Relaxed point defects in Ga9As8N (P1)

Each is one defect in a periodic cell, named by the atoms that it adds and removes. Nearby atoms may have rearranged, and its site needn't be the most stable one. Unless it was free, the lattice is the bulk crystal's, which may come from another functional.

One N vacancy (As48Ga54N5, charge -3), loosely relaxed in r2SCAN:
107
Lattice="-5.2371 -8.9148 0.0012 -12.2388 8.9132 0.0002 0.8324 3.7727 -14.6659" pbc="T T T"
As -8.825 6.062 -14.5
As -5.337 -2.794 -14.41
Ga -8.956 -0.154 -14.035
Ga -12.736 8.721 -13.974
As -9.657 2.206 -13.922
As -0.96 2.273 -13.812
N -5.294 7.514 -13.391
Ga -13.371 5.574 -13.317
Ga -4.611 5.602 -13.322
N -14.177 7.434 -13.246
As -15.003 3.794 -12.853
As -6.229 3.803 -12.856
Ga -14.145 1.502 -12.84
Ga -5.33 1.54 -12.776
As -10.719 8.809 -12.382
As -7.125 -0.094 -12.331
Ga -9.68 6.602 -12.289
Ga -6.166 -2.324 -12.193
Ga -10.587 2.865 -11.756
Ga -1.849 2.936 -11.695
As -11.513 5.128 -11.733
As -2.809 5.172 -11.685
Ga -11.251 -0.968 -11.528
Ga -2.575 -1.021 -11.422
As -12.305 1.237 -11.245
As -3.525 1.247 -11.179
As -7.849 6.498 -10.696
As -4.376 -2.456 -10.583
Ga -15.816 4.18 -10.587
Ga -7.09 4.216 -10.619
Ga -7.93 0.418 -10.091
Ga -11.427 9.305 -10.109
As -0.107 2.65 -9.997
As -8.849 2.671 -10.036
As -9.717 -1.094 -9.553
Ga -12.265 5.563 -9.479
As -13.211 7.789 -9.514
Ga -8.789 -3.315 -9.444
Ga -13.109 1.752 -8.985
Ga -4.358 1.761 -8.946
As -14.023 3.997 -8.922
As -5.296 4.003 -8.938
As -6.17 0.26 -8.395
Ga -8.715 6.973 -8.449
As -9.684 9.183 -8.399
Ga -5.205 -1.965 -8.344
As -6.988 -3.528 -7.83
Ga -9.641 3.172 -7.784
As -10.487 5.431 -7.846
Ga -6.089 -5.774 -7.736
Ga -10.504 -0.585 -7.266
Ga -1.766 -0.632 -7.211
As -11.427 1.631 -7.243
As -2.668 1.61 -7.212
Ga -6.107 4.499 -6.677
As -6.998 6.747 -6.742
As -3.506 -2.208 -6.625
Ga -14.717 4.485 -6.587
Ga -15.718 0.748 -6.131
Ga -6.983 0.741 -6.149
As -7.896 2.998 -6.087
As -4.344 -5.891 -6.05
Ga -7.805 -3.033 -5.613
As -8.732 -0.81 -5.568
Ga -11.37 5.873 -5.612
As -12.25 8.152 -5.504
Ga -3.499 2.083 -4.965
Ga -12.249 2.162 -4.998
As -4.338 4.353 -4.973
As -13.089 4.412 -4.762
Ga -13.049 -1.655 -4.51
As -5.29 0.501 -4.424
As -14.018 0.559 -4.415
Ga -4.25 -1.702 -4.331
Ga -8.77 3.581 -3.853
As -9.652 5.836 -3.903
Ga -5.135 -5.366 -3.766
As -6.188 -3.156 -3.824
As -10.391 1.837 -3.422
As -1.722 2.009 -3.321
Ga -9.363 -0.367 -3.201
Ga -0.759 -0.28 -3.132
As -11.269 -1.864 -2.811
As -2.427 -2.016 -2.719
Ga -10.285 -4.116 -2.638
As -6.939 3.227 -2.26
Ga -6.429 0.784 -2.243
Ga -15.227 0.945 -2.238
As -15.477 3.369 -2.245
Ga -10.968 6.534 -1.857
N -7.925 -0.583 -1.786
N -11.465 8.551 -1.814
Ga -7.368 -2.626 -1.682
Ga -12.804 4.839 -1.657
Ga -11.563 2.706 -1.482
Ga -8.028 -6.006 -1.3
N -8.849 -4.144 -1.225
Ga -3.554 -1.168 -0.76
As -13.248 1 -0.765
As -4.487 1.115 -0.761
Ga -12.39 -1.261 -0.716
As -5.321 -2.829 -0.256
As -8.902 6.032 -0.331
Ga -4.201 -5.107 -0.054
Ga -8.729 -0.007 -0.018
Ga -0.033 0.025 -0.016
Ga -7.728 3.835 -0.038

One N vacancy (As48Ga54N5, charge +1), loosely relaxed in r2SCAN:
107
Lattice="-5.2371 -8.9148 0.0012 -12.2388 8.9132 0.0002 0.8324 3.7727 -14.6659" pbc="T T T"
Ga -3.401 -1.296 -14.643
As -8.86 6.131 -14.484
As -5.315 -2.827 -14.408
Ga -8.944 -0.16 -14.025
As -9.631 2.218 -13.89
As -0.921 2.237 -13.896
Ga -12.679 8.775 -13.609
N -5.281 7.505 -13.386
Ga -13.36 5.568 -13.257
Ga -4.593 5.584 -13.311
N -14.137 7.459 -13.242
As -6.254 3.836 -12.855
Ga -14.123 1.556 -12.759
Ga -5.372 1.56 -12.768
As -15.002 3.809 -12.809
As -7.124 -0.109 -12.325
As -10.619 8.775 -12.289
Ga -6.165 -2.339 -12.19
Ga -9.644 6.54 -12.232
Ga -10.579 2.858 -11.725
Ga -1.852 2.869 -11.702
As -11.51 5.117 -11.698
As -2.779 5.126 -11.705
Ga -11.23 -0.989 -11.512
Ga -2.601 -1.009 -11.371
As -12.281 1.218 -11.215
As -3.559 1.24 -11.184
As -7.822 6.486 -10.662
As -4.387 -2.461 -10.577
Ga -7.084 4.202 -10.594
Ga -15.835 4.187 -10.549
Ga -7.929 0.41 -10.084
As -0.119 2.65 -10.001
As -8.84 2.661 -10.021
Ga -11.452 9.315 -10.041
As -9.694 -1.122 -9.557
Ga -8.78 -3.35 -9.459
Ga -12.27 5.558 -9.453
As -13.215 7.778 -9.507
Ga -13.099 1.748 -8.967
Ga -4.374 1.763 -8.939
As -14.02 3.986 -8.916
As -5.296 3.996 -8.927
Ga -5.24 -1.953 -8.352
As -6.176 0.265 -8.394
Ga -8.711 6.96 -8.43
As -9.664 9.173 -8.398
Ga -6.146 -5.766 -7.75
As -7.006 -3.517 -7.824
Ga -9.614 3.148 -7.77
As -10.477 5.402 -7.842
Ga -10.485 -0.614 -7.275
As -11.397 1.604 -7.254
Ga -1.784 -0.612 -7.229
As -2.691 1.609 -7.208
As -3.515 -2.193 -6.662
Ga -14.83 4.489 -6.654
Ga -6.091 4.488 -6.66
As -6.99 6.732 -6.735
Ga -15.724 0.746 -6.16
As -4.384 -5.917 -6.08
Ga -6.972 0.721 -6.142
As -7.874 2.984 -6.072
Ga -11.373 5.928 -5.652
Ga -7.843 -3.007 -5.616
As -8.758 -0.771 -5.529
As -12.26 8.166 -5.525
Ga -12.196 2.085 -5.021
Ga -3.504 2.074 -4.961
As -13.054 4.341 -4.954
As -4.334 4.348 -4.951
Ga -13.01 -1.638 -4.516
As -14.016 0.556 -4.453
Ga -4.286 -1.736 -4.4
As -5.276 0.486 -4.406
As -9.646 5.799 -3.961
Ga -5.246 -5.347 -3.864
As -6.226 -3.137 -3.831
Ga -8.728 3.54 -3.842
As -10.455 1.934 -3.334
As -1.722 1.965 -3.306
Ga -9.401 -0.327 -3.166
Ga -0.67 -0.285 -3.171
As -2.422 -1.95 -2.758
As -11.272 -1.864 -2.805
Ga -10.273 -4.122 -2.632
Ga -13.591 4.628 -2.527
Ga -15.118 0.956 -2.278
Ga -6.428 0.764 -2.24
As -6.917 3.219 -2.246
As -15.68 3.308 -2.222
Ga -10.382 6.805 -1.911
N -7.946 -0.569 -1.781
N -11.378 8.515 -1.819
Ga -7.4 -2.627 -1.679
Ga -11.662 2.89 -1.4
Ga -8.019 -6.016 -1.293
N -8.845 -4.156 -1.218
Ga -3.593 -1.205 -0.757
As -4.473 1.09 -0.767
Ga -12.291 -1.158 -0.721
As -13.243 1.088 -0.722
As -5.347 -2.832 -0.242
As -8.793 6.111 -0.224
Ga -17.432 0.017 -0.006
Ga -8.741 0.017 -0.02
Ga -7.689 3.811 -0.031

One N vacancy (As48Ga54N5, charge -1), loosely relaxed in r2SCAN:
107
Lattice="-5.2371 -8.9148 0.0012 -12.2388 8.9132 0.0002 0.8324 3.7727 -14.6659" pbc="T T T"
Ga -11.41 12.669 -14.657
Ga -3.321 -1.341 -14.641
As -8.746 5.92 -14.456
As -5.308 -2.85 -14.419
Ga -9.024 -0.247 -13.981
Ga -12.444 8.757 -14.019
As -0.945 2.212 -13.912
As -9.731 2.116 -13.83
Ga -4.649 5.523 -13.333
Ga -13.305 5.561 -13.297
N -5.326 7.439 -13.343
N -13.983 7.472 -13.343
Ga -14.082 1.533 -12.777
As -6.252 3.734 -12.832
As -14.967 3.801 -12.845
Ga -5.315 1.49 -12.735
As -7.141 -0.134 -12.326
Ga -9.621 6.521 -12.254
As -10.608 8.775 -12.338
Ga -6.158 -2.353 -12.207
Ga -10.6 2.84 -11.685
Ga -1.816 2.866 -11.726
As -11.497 5.107 -11.689
As -2.786 5.108 -11.733
Ga -11.248 -1.016 -11.484
Ga -2.472 -0.995 -11.487
As -12.293 1.202 -11.175
As -3.492 1.218 -11.177
As -4.317 -2.43 -10.649
Ga -15.796 4.204 -10.595
Ga -7.088 4.175 -10.584
As -7.828 6.465 -10.635
Ga -7.933 0.41 -10.099
Ga -11.421 9.312 -10.087
As -8.854 2.655 -9.996
As -0.075 2.667 -10.019
Ga -8.764 -3.343 -9.472
As -9.696 -1.121 -9.54
As -13.198 7.791 -9.518
Ga -12.26 5.574 -9.449
Ga -4.34 1.768 -8.956
Ga -13.115 1.758 -8.942
As -14.022 4.008 -8.912
As -5.277 4 -8.933
Ga -5.208 -1.936 -8.421
As -6.156 0.281 -8.446
Ga -8.697 6.975 -8.395
As -9.681 9.184 -8.38
Ga -6.101 -5.728 -7.772
As -6.983 -3.479 -7.824
As -10.474 5.423 -7.827
Ga -9.625 3.167 -7.75
Ga -10.491 -0.593 -7.252
Ga -1.788 -0.599 -7.235
As -11.42 1.626 -7.224
As -2.647 1.64 -7.239
As -3.555 -2.151 -6.66
Ga -6.072 4.511 -6.662
As -6.99 6.75 -6.678
Ga -14.839 4.539 -6.649
Ga -6.963 0.765 -6.216
Ga -15.746 0.774 -6.14
As -7.871 3.025 -6.081
As -4.392 -5.869 -6.04
Ga -7.813 -2.95 -5.577
Ga -11.319 5.975 -5.622
As -8.735 -0.708 -5.546
As -12.28 8.185 -5.518
Ga -12.253 2.141 -4.995
Ga -3.446 2.126 -5.001
As -13.059 4.413 -4.961
As -4.309 4.388 -4.952
As -5.257 0.591 -4.51
Ga -4.394 -1.666 -4.401
Ga -12.968 -1.6 -4.416
As -14.036 0.57 -4.427
Ga -8.768 3.684 -3.885
Ga -5.271 -5.28 -3.794
As -9.689 5.903 -3.846
As -6.3 -3.064 -3.683
As -10.485 2.09 -3.351
As -1.724 1.967 -3.294
Ga -0.684 -0.3 -3.144
Ga -9.114 0.019 -3.138
As -2.548 -1.855 -2.784
As -11.064 -1.692 -2.793
Ga -10.247 -4.031 -2.621
Ga -13.773 4.801 -2.622
Ga -6.612 1.01 -2.491
As -6.946 3.427 -2.285
Ga -15.168 0.788 -2.229
As -15.663 3.23 -2.226
N -11.449 8.357 -1.772
Ga -10.895 6.305 -1.679
Ga -8.102 -6.135 -1.265
Ga -7.556 -2.728 -1.343
Ga -11.473 2.91 -1.271
N -12.336 4.771 -1.214
N -8.928 -4.318 -1.132
As -4.656 1.044 -0.846
As -13.203 1.094 -0.76
Ga -12.309 -1.204 -0.749
Ga -3.673 -1.206 -0.726
As -8.84 6.055 -0.263
As -5.296 -2.945 -0.203
Ga -8.594 -0.496 -0.11
Ga -7.728 3.784 -0.007

One N vacancy (As48Ga54N5, charge -2, atomic moments summing to 0.6 μB), loosely relaxed in r2SCAN:
107
Lattice="-5.2371 -8.9148 0.0012 -12.2388 8.9132 0.0002 0.8324 3.7727 -14.6659" pbc="T T T"
As -8.813 6.073 -14.462
As -5.334 -2.811 -14.413
Ga -8.952 -0.153 -14.029
Ga -12.697 8.662 -14
As -9.665 2.206 -13.912
As -0.929 2.239 -13.85
N -5.293 7.516 -13.389
Ga -13.374 5.563 -13.285
Ga -4.608 5.599 -13.317
N -14.163 7.43 -13.257
As -6.242 3.815 -12.852
Ga -14.152 1.504 -12.83
Ga -5.34 1.547 -12.777
As -15.006 3.792 -12.831
As -10.712 8.788 -12.38
As -7.123 -0.093 -12.326
Ga -9.677 6.587 -12.253
Ga -6.16 -2.324 -12.193
Ga -10.587 2.857 -11.742
Ga -1.84 2.9 -11.709
As -11.513 5.116 -11.716
As -2.791 5.15 -11.7
Ga -11.244 -0.969 -11.52
Ga -2.569 -1.017 -11.425
As -12.309 1.23 -11.244
As -3.534 1.238 -11.187
As -7.841 6.499 -10.679
As -4.367 -2.454 -10.587
Ga -15.815 4.183 -10.562
Ga -7.095 4.213 -10.609
Ga -7.923 0.415 -10.086
Ga -11.446 9.304 -10.109
As -8.848 2.662 -10.028
As -0.108 2.652 -9.999
As -9.706 -1.1 -9.552
Ga -8.781 -3.326 -9.455
Ga -12.266 5.559 -9.469
As -13.216 7.78 -9.517
Ga -13.107 1.752 -8.983
Ga -4.354 1.764 -8.95
As -14.014 3.997 -8.892
As -5.295 4.002 -8.941
Ga -5.212 -1.966 -8.355
As -6.159 0.26 -8.397
Ga -8.713 6.972 -8.436
As -9.681 9.18 -8.421
As -6.993 -3.523 -7.829
Ga -9.633 3.161 -7.777
As -10.482 5.417 -7.845
Ga -6.104 -5.77 -7.74
Ga -10.495 -0.587 -7.263
Ga -1.762 -0.624 -7.22
As -11.427 1.63 -7.239
As -2.67 1.609 -7.213
Ga -6.099 4.496 -6.678
As -6.989 6.746 -6.742
As -3.503 -2.199 -6.642
Ga -14.747 4.492 -6.567
Ga -15.719 0.745 -6.157
As -4.356 -5.904 -6.056
Ga -6.969 0.727 -6.147
As -7.879 2.987 -6.086
Ga -7.828 -3.029 -5.617
Ga -11.341 5.89 -5.613
As -8.74 -0.792 -5.543
As -12.248 8.156 -5.515
Ga -3.496 2.081 -4.97
Ga -12.245 2.157 -4.99
As -4.344 4.347 -4.964
As -13.06 4.42 -4.751
Ga -13.03 -1.64 -4.519
Ga -4.274 -1.732 -4.362
As -5.275 0.492 -4.411
As -14.02 0.563 -4.439
Ga -8.749 3.589 -3.858
As -9.621 5.842 -3.911
Ga -5.166 -5.357 -3.791
As -6.218 -3.149 -3.827
As -10.412 1.893 -3.387
As -1.725 1.994 -3.319
Ga -9.382 -0.346 -3.176
Ga -0.721 -0.272 -3.15
As -11.27 -1.862 -2.814
As -2.431 -1.97 -2.722
Ga -10.282 -4.116 -2.634
Ga -15.211 0.948 -2.263
As -6.932 3.225 -2.255
As -15.515 3.373 -2.255
Ga -6.429 0.779 -2.24
Ga -12.997 4.962 -1.876
Ga -10.939 6.515 -1.884
N -7.933 -0.575 -1.781
N -11.44 8.539 -1.821
Ga -7.377 -2.626 -1.676
Ga -11.572 2.706 -1.389
Ga -8.026 -6.01 -1.298
N -8.85 -4.148 -1.219
As -4.486 1.112 -0.763
Ga -12.376 -1.245 -0.726
Ga -3.567 -1.172 -0.735
As -13.27 1.018 -0.741
As -5.328 -2.832 -0.251
As -8.902 6.058 -0.324
Ga -5.245 -8.896 -0.021
Ga -4.21 -5.11 -0.045
Ga -8.736 -0.015 -0.011
Ga -7.717 3.851 -0.039

One As vacancy (As47Ga54N6, charge -3), loosely relaxed in r2SCAN:
107
Lattice="-5.2371 -8.9148 0.0012 -12.2388 8.9132 0.0002 0.8324 3.7727 -14.6659" pbc="T T T"
Ga -3.443 -1.187 -14.659
Ga -7.877 3.787 -14.639
As -5.283 -2.798 -14.43
Ga -1.255 2.239 -14.442
As -8.791 6.122 -14.427
Ga -12.625 8.862 -14.139
Ga -8.957 -0.144 -14.013
As -9.661 2.235 -13.902
Ga -4.58 5.651 -13.366
N -5.31 7.563 -13.362
Ga -13.435 5.58 -13.328
N -14.103 7.458 -13.348
Ga -5.336 1.514 -12.857
As -15.079 3.795 -12.902
Ga -14.151 1.554 -12.772
As -6.197 3.824 -12.847
As -10.723 8.851 -12.393
As -7.132 -0.097 -12.33
Ga -6.165 -2.339 -12.22
Ga -9.712 6.637 -12.239
Ga -1.969 2.868 -12.119
Ga -10.579 2.886 -11.731
As -11.541 5.133 -11.748
As -2.812 5.152 -11.716
Ga -11.254 -0.953 -11.5
Ga -2.551 -0.98 -11.513
As -3.568 1.249 -11.215
As -12.298 1.259 -11.208
As -7.856 6.507 -10.674
As -4.352 -2.433 -10.607
Ga -15.886 4.173 -10.637
Ga -7.079 4.219 -10.624
As -0.249 2.673 -10.194
Ga -7.928 0.407 -10.089
Ga -11.488 9.369 -10.14
As -8.834 2.671 -10.022
Ga -8.765 -3.335 -9.472
As -9.714 -1.111 -9.531
Ga -12.299 5.572 -9.498
As -13.231 7.8 -9.547
Ga -4.367 1.748 -8.973
Ga -13.134 1.768 -8.962
As -14.069 4.006 -8.959
As -5.289 4.003 -8.937
As -6.174 0.253 -8.383
Ga -8.731 6.981 -8.439
As -9.719 9.192 -8.432
Ga -5.19 -1.963 -8.343
Ga -6.148 -5.78 -7.869
As -10.504 5.411 -7.861
As -6.995 -3.512 -7.823
Ga -9.625 3.159 -7.776
Ga -10.511 -0.608 -7.242
Ga -1.793 -0.627 -7.248
As -11.423 1.62 -7.239
As -2.692 1.614 -7.218
Ga -14.848 4.492 -6.679
Ga -6.084 4.487 -6.667
As -7.027 6.728 -6.703
As -3.522 -2.178 -6.553
Ga -15.75 0.749 -6.171
As -4.422 -5.915 -6.122
Ga -6.965 0.717 -6.123
As -7.875 2.982 -6.078
Ga -7.811 -3.017 -5.589
Ga -11.344 5.911 -5.636
As -8.755 -0.779 -5.511
As -12.276 8.146 -5.535
Ga -12.218 2.079 -4.982
As -13.076 4.344 -4.984
Ga -3.472 2.059 -4.932
As -4.325 4.341 -4.943
Ga -13.072 -1.679 -4.457
As -14.039 0.537 -4.455
As -5.293 0.515 -4.362
Ga -4.28 -1.689 -4.208
As -9.705 5.772 -3.862
Ga -5.243 -5.367 -3.846
As -6.221 -3.144 -3.781
Ga -8.714 3.549 -3.841
As -10.437 1.932 -3.32
As -1.719 1.949 -3.255
Ga -0.689 -0.356 -3.15
Ga -9.358 -0.32 -3.117
As -11.265 -1.852 -2.792
Ga -13.761 4.842 -2.651
Ga -10.273 -4.12 -2.601
As -2.495 -1.832 -2.434
Ga -15.179 0.816 -2.268
As -6.909 3.204 -2.222
As -15.671 3.259 -2.225
Ga -6.311 0.756 -2.096
N -11.383 8.366 -1.857
N -7.911 -0.549 -1.738
Ga -10.904 6.305 -1.721
Ga -7.332 -2.646 -1.555
Ga -11.491 2.919 -1.322
N -12.271 4.744 -1.315
Ga -8.093 -6.043 -1.206
N -8.867 -4.136 -1.187
As -13.227 1.134 -0.773
Ga -12.356 -1.156 -0.723
As -4.328 0.958 -0.632
As -5.171 -2.653 -0.314
As -8.859 6.098 -0.256
Ga -0.138 -0.076 -0.107
Ga -7.693 3.884 -0.018

One As vacancy (As47Ga54N6, charge +1), loosely relaxed in r2SCAN:
107
Lattice="-5.2371 -8.9148 0.0012 -12.2388 8.9132 0.0002 0.8324 3.7727 -14.6659" pbc="T T T"
Ga -7.878 3.761 -14.65
As -5.319 -2.727 -14.396
As -8.774 6.099 -14.416
Ga -8.949 -0.144 -14.017
Ga -12.327 8.435 -14.032
As -9.652 2.221 -13.893
N -14.001 7.488 -13.385
N -5.289 7.542 -13.356
Ga -13.342 5.537 -13.316
Ga -4.593 5.639 -13.288
Ga -14.066 1.54 -12.786
Ga -5.377 1.501 -12.751
As -15.01 3.784 -12.822
As -6.215 3.812 -12.843
As -7.146 -0.119 -12.319
As -10.646 8.85 -12.32
Ga -1.933 2.852 -12.195
Ga -9.674 6.57 -12.225
Ga -6.158 -2.328 -12.141
Ga -10.563 2.866 -11.721
As -11.524 5.118 -11.703
As -2.778 5.128 -11.717
Ga -11.238 -0.961 -11.488
Ga -2.49 -0.968 -11.49
As -12.28 1.248 -11.182
As -3.519 1.243 -11.236
As -7.846 6.508 -10.653
As -4.306 -2.408 -10.601
Ga -15.866 4.202 -10.565
Ga -7.086 4.215 -10.609
As -0.226 2.677 -10.248
Ga -7.934 0.415 -10.076
Ga -11.495 9.369 -10.077
As -8.838 2.671 -10.008
Ga -8.771 -3.344 -9.463
As -9.705 -1.115 -9.537
Ga -12.289 5.564 -9.456
As -13.214 7.788 -9.522
Ga -4.354 1.774 -8.981
Ga -13.125 1.763 -8.937
As -14.052 3.998 -8.922
As -5.293 4.008 -8.936
As -6.159 0.273 -8.406
Ga -8.742 6.971 -8.419
As -9.71 9.19 -8.416
Ga -5.189 -1.936 -8.339
Ga -6.17 -5.768 -7.899
As -6.981 -3.499 -7.845
Ga -9.627 3.154 -7.756
As -10.502 5.402 -7.832
Ga -10.52 -0.619 -7.241
Ga -1.794 -0.621 -7.227
As -11.423 1.615 -7.221
As -2.687 1.612 -7.237
Ga -6.091 4.497 -6.67
As -7.038 6.726 -6.698
As -3.515 -2.18 -6.562
Ga -14.847 4.492 -6.647
As -4.421 -5.926 -6.161
Ga -15.761 0.739 -6.165
Ga -6.971 0.728 -6.151
As -7.869 2.988 -6.074
Ga -7.822 -3.005 -5.62
Ga -11.348 5.899 -5.614
As -8.752 -0.772 -5.529
As -12.276 8.134 -5.508
Ga -12.23 2.081 -4.97
Ga -3.488 2.088 -4.975
As -4.326 4.359 -4.955
As -13.083 4.351 -4.936
Ga -13.086 -1.702 -4.455
As -14.041 0.516 -4.465
As -5.287 0.527 -4.4
Ga -4.302 -1.673 -4.26
Ga -5.254 -5.364 -3.909
As -6.215 -3.144 -3.815
Ga -8.708 3.543 -3.841
As -9.727 5.756 -3.828
As -10.436 1.935 -3.328
As -1.721 1.958 -3.306
Ga -9.39 -0.334 -3.154
Ga -0.683 -0.317 -3.145
As -11.274 -1.867 -2.803
Ga -10.264 -4.113 -2.623
Ga -13.781 4.808 -2.611
As -2.49 -1.822 -2.486
Ga -15.127 0.816 -2.293
As -15.682 3.235 -2.275
Ga -6.39 0.753 -2.203
As -6.901 3.21 -2.208
N -7.927 -0.571 -1.764
N -11.423 8.371 -1.78
Ga -7.363 -2.61 -1.667
Ga -10.879 6.299 -1.672
Ga -8.033 -5.997 -1.302
Ga -11.464 2.85 -1.311
N -8.829 -4.13 -1.207
N -12.331 4.728 -1.202
As -13.211 1.098 -0.772
Ga -12.324 -1.185 -0.729
As -4.433 1.103 -0.7
As -8.828 6.078 -0.26
As -5.246 -2.779 -0.209
Ga -3.333 -1.1 -0.179
Ga -17.287 0.261 -0.093
Ga -4.167 -5.014 -0.044
Ga -7.676 3.856 0

One As vacancy (As47Ga54N6, charge -1), loosely relaxed in r2SCAN:
107
Lattice="-5.2371 -8.9148 0.0012 -12.2388 8.9132 0.0002 0.8324 3.7727 -14.6659" pbc="T T T"
As -5.284 -2.802 -14.415
Ga -12.433 8.763 -14.062
Ga -8.947 -0.136 -14.031
As -9.656 2.226 -13.909
As -0.923 2.216 -13.897
N -14.001 7.528 -13.379
N -5.286 7.524 -13.369
Ga -13.313 5.616 -13.323
Ga -4.597 5.612 -13.286
As -14.955 3.826 -12.872
Ga -14.05 1.56 -12.751
Ga -5.362 1.56 -12.773
As -6.255 3.835 -12.846
Ga -9.655 6.579 -12.37
As -10.607 8.821 -12.358
As -7.13 -0.099 -12.322
Ga -6.145 -2.323 -12.197
Ga -10.566 2.871 -11.725
Ga -1.828 2.89 -11.724
As -11.488 5.14 -11.731
As -2.776 5.149 -11.673
Ga -11.237 -0.966 -11.495
Ga -2.475 -0.955 -11.509
As -3.527 1.255 -11.205
As -12.257 1.252 -11.12
As -4.292 -2.421 -10.655
As -7.852 6.484 -10.725
Ga -15.789 4.201 -10.617
Ga -7.096 4.201 -10.579
Ga -7.955 0.414 -10.083
Ga -11.401 9.333 -10.096
As -8.867 2.665 -9.979
As -0.082 2.672 -10.029
As -9.738 -1.099 -9.502
Ga -12.244 5.578 -9.47
As -13.176 7.804 -9.544
Ga -8.799 -3.327 -9.418
Ga -4.351 1.759 -8.956
As -14.007 4.005 -8.938
As -5.311 3.988 -8.896
Ga -13.052 1.773 -8.801
Ga -5.188 -1.944 -8.427
As -6.157 0.259 -8.44
Ga -8.72 6.946 -8.448
As -9.653 9.18 -8.384
Ga -6.118 -5.766 -7.773
As -6.964 -3.504 -7.845
As -10.486 5.398 -7.823
Ga -9.671 3.114 -7.703
Ga -10.547 -0.582 -7.183
Ga -1.731 -0.623 -7.237
As -2.662 1.604 -7.217
As -11.445 1.649 -6.909
As -3.511 -2.167 -6.688
Ga -14.839 4.508 -6.691
As -7.051 6.706 -6.684
Ga -6.14 4.468 -6.61
Ga -7 0.731 -6.22
As -4.372 -5.916 -6.084
Ga -15.687 0.748 -6.124
As -7.94 2.948 -6.009
Ga -7.828 -3.013 -5.635
As -8.738 -0.784 -5.553
Ga -11.314 5.874 -5.568
As -12.216 8.138 -5.497
Ga -3.503 2.08 -4.971
As -13.134 4.394 -4.957
As -4.327 4.36 -4.962
Ga -4.375 -1.663 -4.463
As -5.324 0.543 -4.452
Ga -13.112 -1.82 -4.396
Ga -12.175 2.215 -4.372
As -14.028 0.456 -4.349
Ga -5.239 -5.352 -3.855
As -6.225 -3.137 -3.841
As -9.721 5.459 -3.782
Ga -8.934 2.865 -3.671
As -1.724 1.963 -3.312
Ga -0.686 -0.314 -3.156
Ga -9.222 0.066 -3.226
As -11.172 -1.657 -2.853
As -2.59 -1.809 -2.802
Ga -10.251 -3.99 -2.651
Ga -13.854 4.869 -2.657
As -6.896 3.274 -2.256
Ga -15.203 0.735 -2.218
Ga -6.36 0.834 -2.216
As -15.681 3.216 -2.245
N -7.868 -0.526 -1.776
N -11.477 8.318 -1.775
Ga -7.383 -2.567 -1.693
Ga -11.65 2.893 -1.707
Ga -10.915 6.253 -1.716
Ga -7.992 -5.966 -1.294
N -12.398 4.782 -1.271
N -8.824 -4.109 -1.223
Ga -12.329 -1.182 -0.767
As -13.233 1.095 -0.783
Ga -3.605 -1.147 -0.709
As -4.44 1.146 -0.728
As -5.331 -2.817 -0.251
As -8.829 6.082 -0.252
Ga -4.179 -5.05 -0.016
Ga -8.728 0.017 -0.043
As -9.695 2.329 0.002
Ga -7.683 3.842 -0.047
Ga -12.242 8.898 -0.002
